Relaxed point defects in Tl2Ge2O7 (C2/m)

Each is one defect in a periodic cell, named by the atoms that it adds and removes. Nearby atoms may have rearranged, and its site needn't be the most stable one. Unless it was free, the lattice is the bulk crystal's, which may come from another functional.

One interstitial Cu atom (CuGe10O35Tl10), relaxed in r2SCAN with the lattice free:
56
Lattice="0.0497 9.0437 -0.003 -8.1375 -0.0464 4.8889 9.3117 -22.5589 4.8701" pbc="T T T"
O 1.378 -1.419 1.061
O 1.455 1.474 1.073
O 0.325 4.527 1.375
Ge -2.37 4.569 1.939
Ge 1.109 0.024 2.024
O 2.902 -4.641 2.152
O -0.527 0.197 2.608
Ge 1.294 -4.515 2.802
Ge 4.687 -9.037 2.894
Ge -2.241 0.015 2.908
O 2.01 -9.075 3.504
O -1.675 -4.493 3.526
O -4.941 -0.008 3.544
O 5.361 -13.517 3.59
O 4.448 -10.522 3.765
O 4.348 -7.583 3.84
O 0.978 -5.963 3.769
O 1.008 -3.082 3.777
O -2.537 -1.458 3.812
O -2.592 1.488 3.816
O -5.921 3.089 3.843
O -6.04 5.969 3.793
Tl -1.069 -6.299 4.652
Tl -1.122 -2.762 4.841
Tl 5.882 -11.744 4.902
Tl 2.358 -10.833 4.887
Tl 2.325 -7.307 4.903
Tl -4.648 -1.803 4.879
Tl -8.095 2.697 4.873
Tl -4.574 1.784 4.979
Tl 5.664 -15.315 5.071
O 7.31 -16.524 5.894
O 0.23 -10.53 5.949
O 0.246 -7.594 5.949
O -3.198 -3.113 5.927
O 7.252 -19.488 5.959
O 3.633 -14.932 6
O 3.852 -12.031 5.968
O 6.308 -13.531 6.227
O -3.027 -6.079 6.153
O -0.647 -4.507 6.163
O -4.198 -0.041 6.225
O 2.645 -9.066 6.282
Ge 3.478 -13.449 6.943
Ge -0.018 -9.082 6.882
Ge -3.503 -4.53 6.911
O 5.207 -17.804 7.022
O -1.726 -8.811 7.371
O 1.845 -13.141 7.452
Cu -1.537 -6.73 7.476
Ge 3.618 -18.041 7.719
Ge 0.152 -13.429 7.693
O 0.767 -18.103 8.422
O -0.137 -14.97 8.516
O -0.267 -12.038 8.676
Tl 1.217 -16.301 9.732
